Relaxed structures: Ag2V3S6Se

One point defect at a time was put into Ag2V3S6Se: Ag-on-V antisite; Se-on-Ag antisite. The perfect cell has 36 atoms. Its lattice was held, and the atoms relaxed.

Ag2V3S6Se (P31m), relaxed in r2SCAN:
{"group": "P31m", "cell": {"a": 5.517, "c": 7.847}, "sites": [["Ag", "2b", "1/3", "2/3", 0], ["S", "1a", 0, 0, 0.3187], ["S", "1a", 0, 0, 0.6813], ["S", "2b", "1/3", "2/3", 0.3147], ["S", "2b", "1/3", "2/3", 0.6852], ["Se", "1a", 0, 0, 0.0001], ["V", "3c", 0, 0.6642, 0.5]]}

Ag2V3S6Se (started in P31m), relaxed in PBEsol:
{"group": "P-62m", "cell": {"a": 5.409, "c": 7.796}, "sites": [["Ag", "2d", "1/3", "2/3", 0.5], ["S", "2e", 0, 0, 0.1828], ["S", "4h", "1/3", "2/3", 0.1878], ["Se", "1b", 0, 0, 0.5], ["V", "3f", 0, 0.3365, 0]]}

A neutral Ag-on-V antisite in Ag2V3S6Se (P31m), 36-atom cell, relaxed in r2SCAN:
36
Lattice="-8.2759 4.7781 0 0 -9.5561 0 5.5172 0 7.8472" pbc="T T T"
Ag -2.443 -7.807 0.003
Ag -2.443 -1.749 0.003
Ag -8.125 -1.534 0.029
Ag -8.125 1.534 0.029
Se -2.808 -4.778 0.199
Se -0.216 0 0.194
S -5.476 -2.969 2.381
S -2.807 -1.571 2.437
S -2.807 1.571 2.437
S -5.476 2.969 2.381
S -0.05 -6.37 2.484
S -2.816 -4.778 2.522
S -0.05 -3.187 2.484
S -5.542 0 2.474
S -0.169 0 2.509
V 1.815 -6.298 3.923
V -0.951 -4.778 3.93
V 1.815 -3.258 3.923
V -3.711 -3.084 3.911
V -1.068 -1.63 3.925
V -3.694 0 3.923
Ag 2.122 0 3.888
V -1.068 1.63 3.925
V -3.711 3.084 3.911
S -2.839 -4.778 5.314
S -0.162 0 5.311
S 2.791 -7.765 5.431
S -0.05 -6.371 5.379
S 2.742 -4.778 5.379
S -0.05 -3.186 5.379
S 2.791 -1.791 5.431
S -2.811 -1.579 5.41
S -2.811 1.579 5.41
Se -0.175 0 7.607
Ag 0.224 -2.911 7.801
Ag 0.224 2.911 7.801

A neutral Ag-on-V antisite in Ag2V3S6Se (P31m), 36-atom cell, relaxed in PBEsol:
36
Lattice="-8.1132 4.6842 0 0 -9.3683 0 5.4088 0 7.7957" pbc="T T T"
Ag -2.423 -7.672 0.004
Ag -2.423 -1.696 0.004
Ag -7.996 -1.501 0.027
Ag -7.996 1.501 0.027
Se -2.743 -4.684 0.1
Se -0.199 0 0.12
S -5.371 -2.916 2.355
S -2.746 -1.546 2.407
S -5.43 0 2.446
S -2.746 1.546 2.407
S -5.371 2.916 2.355
S -0.047 -6.241 2.452
S -2.754 -4.684 2.496
S -0.047 -3.127 2.452
S -0.155 0 2.484
V 1.762 -6.18 3.902
V -0.931 -4.684 3.911
V 1.762 -3.189 3.902
V -3.636 -3.039 3.891
V -1.029 -1.61 3.901
V -3.612 0 3.9
Ag 2.083 0 3.86
V -1.029 1.61 3.901
V -3.636 3.039 3.891
S -2.78 -4.684 5.311
S -0.146 0 5.289
S 2.732 -7.622 5.409
S -0.046 -6.245 5.368
S 2.695 -4.684 5.361
S -0.046 -3.123 5.368
S 2.732 -1.747 5.409
S -2.749 -1.552 5.392
S -2.749 1.552 5.392
Se -0.158 0 7.62
Ag 0.217 -2.833 7.757
Ag 0.217 2.833 7.757

A neutral Se-on-Ag antisite in Ag2V3S6Se (P31m), 36-atom cell, relaxed in r2SCAN:
{"group": "R3", "cell": {"a": 9.556, "c": 23.542}, "sites": [["Ag", "3a", 0, 0, 0.3326], ["Ag", "3a", 0, 0, 0.6669], ["Ag", "9b", 0.009, 0.3066, 0.0005], ["S", "3a", 0, 0, 0.1078], ["S", "3a", 0, 0, 0.2268], ["S", "3a", 0, 0, 0.438], ["S", "3a", 0, 0, 0.5615], ["S", "3a", 0, 0, 0.772], ["S", "3a", 0, 0, 0.8954], ["S", "9b", 0.0001, 0.3315, 0.7717], ["S", "9b", 0.0015, 0.6645, 0.1073], ["S", "9b", 0.0021, 0.3354, 0.5623], ["S", "9b", 0.0061, 0.6728, 0.2275], ["Se", "3a", 0, 0, 0.0107], ["Se", "9b", 0.0042, 0.6406, 0.992], ["V", "9b", 0.2187, 0.4461, 0.1665], ["V", "9b", 0.219, 0.4414, 0.8337], ["V", "9b", 0.2201, 0.1085, 0.8345]]}

A neutral Se-on-Ag antisite in Ag2V3S6Se (P31m), 36-atom cell, relaxed in PBEsol:
{"group": "R3", "cell": {"a": 9.368, "c": 23.387}, "sites": [["Ag", "3a", 0, 0, 0.3341], ["Ag", "3a", 0, 0, 0.9996], ["Ag", "9b", 0.0011, 0.3241, 0.6666], ["S", "3a", 0, 0, 0.1045], ["S", "3a", 0, 0, 0.2295], ["S", "3a", 0, 0, 0.4386], ["S", "3a", 0, 0, 0.5615], ["S", "3a", 0, 0, 0.7712], ["S", "3a", 0, 0, 0.8946], ["S", "9b", 0.0002, 0.6624, 0.7723], ["S", "9b", 0.0002, 0.334, 0.1041], ["S", "9b", 0.0014, 0.334, 0.5625], ["S", "9b", 0.0048, 0.6701, 0.8943], ["Se", "3a", 0, 0, 0.6663], ["Se", "9b", 0.0258, 0.6906, 0], ["V", "9b", 0.1071, 0.2204, 0.1672], ["V", "9b", 0.1092, 0.2224, 0.8325], ["V", "9b", 0.1102, 0.5542, 0.167]]}
